Relaxed crystal structures

Al6WO12 (R-3), relaxed in r2SCAN:
{"group": "R-3", "cell": {"a": 8.601, "c": 8.036}, "sites": [["Al", "18f", 0.017, 0.238, 0.6347], ["W", "3a", 0, 0, 0], ["O", "18f", 0.01, 0.2065, 0.3862], ["O", "18f", 0.0002, 0.1854, 0.8703]]}

Mg4HfW2O12 (R-3), relaxed in r2SCAN:
{"group": "R-3", "cell": {"a": 5.083, "c": 27.28}, "sites": [["Hf", "3a", 0, 0, 0], ["Mg", "6c", 0, 0, 0.1562], ["Mg", "6c", 0, 0, 0.2603], ["W", "6c", 0, 0, 0.4206], ["O", "18f", 0.0366, 0.3492, 0.0447], ["O", "18f", 0.3679, 0.367, 0.1239]]}

Mg4SnW2O12 (R-3), relaxed in r2SCAN:
{"group": "R-3", "cell": {"a": 5.08, "c": 27.045}, "sites": [["Sn", "3a", 0, 0, 0], ["Mg", "6c", 0, 0, 0.156], ["Mg", "6c", 0, 0, 0.2613], ["W", "6c", 0, 0, 0.4199], ["O", "18f", 0.0353, 0.3478, 0.044], ["O", "18f", 0.3686, 0.3678, 0.1236]]}

Al6WO12 (R-3), relaxed in r2SCAN:
{"group": "R-3", "cell": {"a": 4.758, "c": 25.826}, "sites": [["W", "3a", 0, 0, 0], ["Al", "6c", 0, 0, 0.156], ["Al", "6c", 0, 0, 0.2566], ["Al", "6c", 0, 0, 0.4217], ["O", "18f", 0.0103, 0.3342, 0.0432], ["O", "18f", 0.3618, 0.3385, 0.1248]]}

Sc6WO12 (R-3), relaxed in r2SCAN:
{"group": "R-3", "cell": {"a": 5.289, "c": 26.842}, "sites": [["W", "3a", 0, 0, 0], ["Sc", "6c", 0, 0, 0.1523], ["Sc", "6c", 0, 0, 0.2644], ["Sc", "6c", 0, 0, 0.4216], ["O", "18f", 0.023, 0.312, 0.0405], ["O", "18f", 0.377, 0.3458, 0.1235]]}

Sc2Al4WO12 (R-3), relaxed in r2SCAN:
{"group": "R-3", "cell": {"a": 4.942, "c": 26.383}, "sites": [["W", "3a", 0, 0, 0], ["Al", "6c", 0, 0, 0.1569], ["Al", "6c", 0, 0, 0.2566], ["Sc", "6c", 0, 0, 0.421], ["O", "18f", 0.9802, 0.3091, 0.0417], ["O", "18f", 0.3629, 0.3178, 0.1259]]}

Mg4Ta2WO12 (R-3), relaxed in r2SCAN:
{"group": "R-3", "cell": {"a": 5.094, "c": 26.907}, "sites": [["W", "3a", 0, 0, 0], ["Mg", "6c", 0, 0, 0.1569], ["Mg", "6c", 0, 0, 0.263], ["Ta", "6c", 0, 0, 0.4227], ["O", "18f", 0.0312, 0.3256, 0.0406], ["O", "18f", 0.3676, 0.3564, 0.1228]]}

Mg4Nb2WO12 (R-3), relaxed in r2SCAN:
{"group": "R-3", "cell": {"a": 5.099, "c": 26.887}, "sites": [["W", "3a", 0, 0, 0], ["Mg", "6c", 0, 0, 0.1568], ["Mg", "6c", 0, 0, 0.264], ["Nb", "6c", 0, 0, 0.4233], ["O", "18f", 0.03, 0.3243, 0.0407], ["O", "18f", 0.3679, 0.3569, 0.1229]]}
